Relaxed structures from a DFT study of O on C's site next to interstitial O in SiC (P63mc); 4H polytype

They can include metastable forms, forms that only their symmetry keeps from distorting, and reference structures, such as a clean host or a free molecule. Many lattices were held, and may come from another functional. Learned potentials proposed many of the starting structures, and made any amorphous part.

A supercell with the defect (47 C, 2 O and 48 Si atoms, charge +2), relaxed in r2SCAN:
97
Lattice="9.2337 5.3311 0 -9.2337 5.3311 0 0 5.3311 10.0772" pbc="T T T"
Si 1.532 2.663 0.001
Si 3.077 5.331 0.004
Si 6.155 5.33 0.014
Si 1.545 7.994 0.001
Si 0 10.662 0.004
C -1.521 2.746 1.899
C 1.514 2.654 1.896
C 6.156 4.997 1.904
C -6.193 5.33 1.872
C -3.079 5.331 1.883
C 0.037 5.331 1.872
C 3.093 5.319 1.898
C -4.661 7.889 1.87
C -1.496 7.889 1.871
C 1.562 7.986 1.895
C 4.598 8.076 1.899
C -0.018 10.649 1.898
Si -0.025 1.77 2.529
Si 4.54 4.28 2.49
Si 1.541 4.431 2.52
Si -4.657 4.524 2.516
Si -1.498 4.524 2.515
Si -6.203 7.073 2.514
Si -3.078 7.086 2.514
Si 0.047 7.073 2.514
Si 3.103 7.102 2.529
Si -1.462 9.611 2.49
Si 1.536 9.762 2.52
Si 6.156 7.557 2.631
O 6.161 5.995 2.965
C -1.514 4.518 4.418
C 1.541 4.452 4.415
C -6.199 7.109 4.411
C -3.078 7.116 4.413
C 0.043 7.11 4.41
C 3.148 7.118 4.423
C -4.658 9.706 4.387
C -1.497 9.704 4.387
C 1.538 9.783 4.415
C 4.592 9.849 4.418
C -0.07 12.448 4.422
O 6.155 7.651 4.462
Si 3.082 5.327 5.045
Si -4.647 7.948 5.049
Si -1.509 7.948 5.05
Si -7.715 8.014 5.048
Si 1.558 8.014 5.048
Si -3.077 10.383 4.978
Si -0.005 10.658 5.045
Si -3.078 5.37 5.059
Si 0.032 5.365 5.057
Si 4.542 8.147 5.102
Si 7.768 8.147 5.101
Si 3.045 10.696 5.057
C -3.079 10.691 6.825
C 0.002 5.343 6.941
C -4.625 7.992 6.928
C -1.534 7.992 6.928
C 1.546 8.003 6.929
C 4.627 8.019 6.935
C -6.158 10.664 6.919
C 0 10.664 6.919
C 3.074 10.674 6.941
C 6.155 10.675 6.946
C 1.529 13.334 6.929
C -1.551 13.35 6.934
Si -3.08 8.876 7.531
Si -4.626 11.554 7.525
Si -1.533 11.554 7.524
Si -1.538 6.226 7.58
Si 1.54 6.229 7.564
Si -6.162 8.888 7.557
Si 0.003 8.888 7.557
Si 3.064 8.903 7.576
Si 6.154 8.912 7.588
Si 1.535 11.56 7.563
Si 4.612 11.557 7.58
Si 0.01 14.234 7.576
C -6.158 8.887 9.45
C -3.079 8.902 9.428
C -4.615 11.542 9.418
C -1.543 11.541 9.418
C -1.545 6.231 9.485
C 1.534 6.222 9.453
C 0 8.887 9.45
C 3.076 8.885 9.463
C 6.155 8.881 9.481
C 1.541 11.553 9.453
C 4.62 11.561 9.484
C -0.001 14.216 9.463
Si -4.613 8.018 10.061
Si -1.544 8.019 10.061
Si -6.162 10.663 10.057
Si -3.078 10.67 10.057
Si 0.006 10.663 10.057
Si -4.628 13.303 10.064
Si -1.529 13.303 10.065

A supercell with the defect (47 C, 2 O and 48 Si atoms, charge +2), relaxed in HSE06:
97
Lattice="9.2337 5.3311 0 -9.2337 5.3311 0 0 5.3311 10.0772" pbc="T T T"
Si 1.533 2.663 0.001
Si 3.077 5.332 0.003
Si 6.155 5.329 0.017
Si 1.544 7.994 0
Si 0 10.663 0.004
C -1.52 2.747 1.901
C 1.514 2.654 1.896
C 6.155 5.004 1.911
C -6.193 5.33 1.871
C -3.079 5.33 1.883
C 0.037 5.331 1.872
C 3.093 5.318 1.898
C -4.661 7.887 1.87
C -1.496 7.888 1.87
C 1.562 7.986 1.895
C 4.598 8.076 1.901
C -0.017 10.649 1.898
Si -0.024 1.771 2.529
Si 4.54 4.279 2.49
Si 1.541 4.431 2.52
Si -4.658 4.525 2.515
Si -1.498 4.525 2.515
Si -6.203 7.072 2.513
Si -3.078 7.086 2.514
Si 0.047 7.073 2.513
Si 3.102 7.102 2.528
Si -1.463 9.61 2.489
Si 1.536 9.762 2.519
Si 6.156 7.557 2.637
O 6.16 5.992 2.959
C -1.514 4.519 4.417
C 1.54 4.452 4.415
C -6.2 7.108 4.41
C -3.078 7.116 4.413
C 0.043 7.11 4.41
C 3.148 7.117 4.423
C -4.659 9.706 4.386
C -1.496 9.705 4.387
C 1.538 9.783 4.415
C 4.593 9.85 4.418
C -0.07 12.448 4.423
O 6.155 7.65 4.459
Si 3.082 5.327 5.044
Si -4.647 7.947 5.049
Si -1.509 7.947 5.049
Si -7.716 8.013 5.047
Si 1.559 8.014 5.047
Si -3.077 10.378 4.979
Si -0.004 10.658 5.044
Si -3.078 5.37 5.059
Si 0.032 5.365 5.057
Si 4.543 8.147 5.101
Si 7.767 8.147 5.1
Si 3.045 10.696 5.057
C -3.079 10.691 6.824
C 0.001 5.343 6.942
C -4.625 7.993 6.928
C -1.534 7.993 6.928
C 1.546 8.003 6.929
C 4.627 8.019 6.935
C -6.158 10.664 6.919
C 0 10.664 6.919
C 3.074 10.674 6.942
C 6.155 10.676 6.946
C 1.529 13.334 6.928
C -1.552 13.35 6.935
Si -3.08 8.877 7.531
Si -4.626 11.554 7.524
Si -1.533 11.554 7.524
Si -1.539 6.227 7.581
Si 1.54 6.229 7.563
Si -6.162 8.888 7.557
Si 0.003 8.888 7.557
Si 3.064 8.903 7.576
Si 6.154 8.913 7.59
Si 1.535 11.56 7.563
Si 4.613 11.558 7.581
Si 0.01 14.234 7.576
C -6.158 8.887 9.45
C -3.079 8.902 9.428
C -4.615 11.541 9.417
C -1.543 11.541 9.417
C -1.545 6.231 9.486
C 1.534 6.223 9.453
C 0 8.887 9.45
C 3.076 8.885 9.462
C 6.155 8.881 9.482
C 1.541 11.554 9.452
C 4.62 11.562 9.485
C -0.001 14.216 9.462
Si -4.613 8.019 10.062
Si -1.544 8.019 10.062
Si -6.162 10.663 10.056
Si -3.078 10.671 10.057
Si 0.006 10.664 10.056
Si -4.628 13.303 10.063
Si -1.529 13.303 10.064

A supercell with the defect (47 C, 2 O and 48 Si atoms, charge +2), relaxed in PBEsol:
97
Lattice="9.2337 5.3311 0 -9.2337 5.3311 0 0 5.3311 10.0772" pbc="T T T"
Si 1.533 2.663 0.001
Si -9.233 5.332 0.003
Si 3.076 5.332 0.003
Si 6.155 5.333 0.022
Si 1.544 7.994 0.001
C -1.515 2.745 1.896
C 1.515 2.653 1.896
C 6.156 5.003 1.913
C -6.194 5.327 1.87
C -3.079 5.327 1.882
C 0.039 5.329 1.87
C 3.091 5.319 1.897
C -4.661 7.882 1.868
C -1.496 7.882 1.869
C 1.561 7.985 1.895
C 4.593 8.074 1.897
C -0.015 10.65 1.898
Si -0.023 1.769 2.529
Si 4.533 4.276 2.489
Si 1.542 4.429 2.52
Si -4.658 4.524 2.516
Si -1.498 4.524 2.515
Si -6.204 7.07 2.515
Si -3.077 7.086 2.515
Si 0.048 7.071 2.515
Si 3.101 7.1 2.529
Si -1.456 9.606 2.489
Si 1.536 9.76 2.52
Si 6.156 7.565 2.633
O 6.162 5.987 2.972
C -1.517 4.516 4.416
C 1.539 4.451 4.414
C -6.198 7.109 4.41
C -3.078 7.117 4.412
C 0.042 7.11 4.41
C 3.145 7.116 4.423
C -4.661 9.709 4.383
C -1.493 9.707 4.384
C 1.54 9.782 4.414
C 4.596 9.847 4.416
C -0.067 12.446 4.423
O 6.155 7.624 4.477
Si 3.08 5.326 5.044
Si -7.716 8.013 5.047
Si -4.645 7.952 5.048
Si -1.511 7.951 5.049
Si 1.559 8.014 5.047
Si -3.076 10.417 4.956
Si -0.003 10.657 5.044
Si -3.078 5.369 5.06
Si 0.031 5.364 5.058
Si 4.536 8.145 5.108
Si 7.774 8.145 5.107
Si 3.046 10.695 5.058
C -3.079 10.696 6.819
C 0 5.343 6.942
C -4.624 7.995 6.927
C -1.534 7.995 6.928
C 1.546 8.004 6.929
C 4.626 8.02 6.942
C -6.159 10.664 6.919
C 0 10.664 6.919
C 3.075 10.674 6.942
C 6.154 10.677 6.946
C 1.529 13.335 6.929
C -1.551 13.351 6.941
Si -3.08 8.884 7.524
Si -4.624 11.554 7.524
Si -1.535 11.553 7.524
Si -1.54 6.229 7.581
Si 1.54 6.23 7.563
Si -6.162 8.889 7.556
Si 0.002 8.889 7.557
Si 3.063 8.904 7.578
Si 6.154 8.915 7.593
Si 1.534 11.561 7.563
Si 4.613 11.56 7.581
Si 0.011 14.235 7.578
C -6.159 8.887 9.449
C -3.079 8.903 9.424
C 0.001 8.887 9.449
C -4.614 11.541 9.417
C -1.544 11.54 9.417
C -1.545 6.231 9.486
C 1.534 6.223 9.452
C 3.076 8.886 9.464
C 6.155 8.883 9.486
C 1.541 11.554 9.452
C 4.62 11.562 9.485
C -0.001 14.216 9.464
Si -4.612 8.019 10.058
Si -1.544 8.02 10.058
Si -6.162 10.663 10.055
Si -3.078 10.67 10.058
Si 0.006 10.663 10.056
Si -4.627 13.302 10.063
Si -1.529 13.302 10.064

A supercell with the defect (47 C, 2 O and 48 Si atoms, charge +2), relaxed in RPBE:
97
Lattice="9.2337 5.3311 0 -9.2337 5.3311 0 0 5.3311 10.0772" pbc="T T T"
Si 1.533 2.663 0.002
Si -9.233 5.332 0.004
Si 3.076 5.332 0.003
Si 6.155 5.33 0.014
Si 1.544 7.994 0.001
C -1.513 2.747 1.895
C 1.515 2.654 1.896
C 6.156 4.994 1.898
C -6.195 5.328 1.87
C -3.079 5.327 1.882
C 0.04 5.329 1.87
C 3.092 5.32 1.898
C -4.661 7.882 1.869
C -1.496 7.882 1.869
C 1.562 7.985 1.895
C 4.591 8.076 1.895
C -0.016 10.65 1.898
Si -0.023 1.769 2.529
Si 4.536 4.277 2.489
Si 1.543 4.429 2.52
Si -4.658 4.524 2.516
Si -1.497 4.525 2.515
Si -6.204 7.071 2.515
Si -3.077 7.086 2.515
Si 0.048 7.071 2.515
Si 3.1 7.101 2.529
Si -1.458 9.607 2.488
Si 1.535 9.76 2.52
Si 6.156 7.568 2.628
O 6.162 5.989 2.962
C -1.516 4.517 4.416
C 1.539 4.451 4.415
C -6.198 7.109 4.41
C -3.078 7.118 4.412
C 0.042 7.111 4.41
C 3.145 7.116 4.423
C -4.661 9.71 4.385
C -1.494 9.708 4.386
C 1.54 9.783 4.414
C 4.595 9.848 4.416
C -0.067 12.447 4.423
O 6.155 7.619 4.483
Si 3.08 5.327 5.044
Si -7.716 8.013 5.047
Si -4.645 7.952 5.049
Si -1.511 7.951 5.049
Si 1.558 8.014 5.047
Si -3.077 10.409 4.968
Si -0.003 10.657 5.044
Si -3.078 5.37 5.06
Si 0.031 5.365 5.058
Si 4.533 8.146 5.109
Si 7.777 8.146 5.108
Si 3.046 10.695 5.058
C -3.079 10.695 6.824
C 0 5.343 6.942
C -4.624 7.995 6.928
C -1.534 7.995 6.928
C 1.546 8.004 6.929
C 4.625 8.02 6.942
C -6.159 10.664 6.92
C 0.001 10.664 6.92
C 3.075 10.674 6.942
C 6.154 10.676 6.946
C 1.529 13.335 6.929
C -1.55 13.35 6.942
Si -3.08 8.883 7.527
Si -4.625 11.554 7.526
Si -1.534 11.553 7.526
Si -1.539 6.229 7.581
Si 1.54 6.23 7.563
Si -6.162 8.889 7.557
Si 0.003 8.889 7.557
Si 3.063 8.904 7.579
Si 6.154 8.913 7.591
Si 1.534 11.561 7.563
Si 4.613 11.56 7.581
Si 0.011 14.235 7.578
C -6.159 8.887 9.449
C -3.079 8.903 9.425
C 0.001 8.887 9.449
C -4.615 11.54 9.418
C -1.543 11.54 9.418
C -1.545 6.231 9.485
C 1.534 6.223 9.452
C 3.076 8.886 9.465
C 6.155 8.88 9.482
C 1.541 11.554 9.452
C 4.62 11.562 9.484
C -0.001 14.217 9.464
Si -4.613 8.019 10.058
Si -1.544 8.02 10.058
Si -6.162 10.663 10.056
Si -3.078 10.67 10.058
Si 0.006 10.663 10.056
Si -4.627 13.302 10.063
Si -1.529 13.302 10.064
